Relaxed structures: F-43m TaRuSb(100) on Pm-3m RbMnF3(100)

2 cells of TaRuSb(100) on 1 of RbMnF3(100), with [001] along [011]; the film is strained by −3.3% and −3.3% in the plane and +3.2% along its normal. The learned potential PET-MAD placed the film on the substrate, for up to three pairs of terminations. DFT then relaxed up to 6 Å on each side of the interface, with the rest of the substrate held and the rest of the film rigid, and the same atoms of each slab alone.

The strained slab of F-43m TaRuSb(100) alone (16 Ru, 16 Sb and 16 Ta atoms), relaxed in r2SCAN+rVV10:
48
Lattice="5.9398 0 0 0 5.9398 0 0 0 38.4" pbc="T T F"
Ru 1.046 3.338 6.778
Sb 5.299 1.65 7.876
Sb 2.734 5.025 7.876
Ta 2.412 1.972 8.231
Ta 5.621 4.703 8.23
Ru 1.047 0.368 9.71
Ru 4.017 3.337 9.71
Ta 5.498 1.848 11.245
Ta 2.536 4.826 11.245
Sb 2.534 1.851 11.301
Sb 5.501 4.824 11.301
Ru 4.018 0.367 12.861
Ru 1.048 3.337 12.861
Ta 2.531 1.851 14.445
Sb 5.502 1.853 14.446
Sb 2.532 4.822 14.446
Ta 5.501 4.821 14.445
Ru 1.048 0.367 16.031
Ru 4.018 3.337 16.031
Sb 2.532 1.853 17.616
Ta 5.501 1.851 17.616
Ta 2.531 4.821 17.616
Sb 5.502 4.822 17.616
Ru 4.018 0.367 19.201
Ru 1.048 3.337 19.201
Ta 2.531 1.851 20.785
Sb 5.502 1.853 20.786
Sb 2.532 4.822 20.786
Ta 5.501 4.821 20.785
Ru 1.048 0.367 22.371
Ru 4.018 3.337 22.371
Sb 2.532 1.853 23.956
Ta 5.501 1.851 23.956
Ta 2.531 4.821 23.956
Sb 5.502 4.822 23.956
Ru 4.018 0.367 25.541
Ru 1.048 3.337 25.541
Ta 2.526 1.858 27.139
Sb 5.501 1.852 27.086
Sb 2.533 4.824 27.088
Ta 5.506 4.818 27.14
Ru 1.047 0.369 28.679
Ru 4.017 3.34 28.68
Ta 5.392 1.745 30.147
Ta 2.633 4.929 30.152
Sb 2.323 2.062 30.517
Sb 5.705 4.619 30.517
Ru 4.015 0.372 31.587
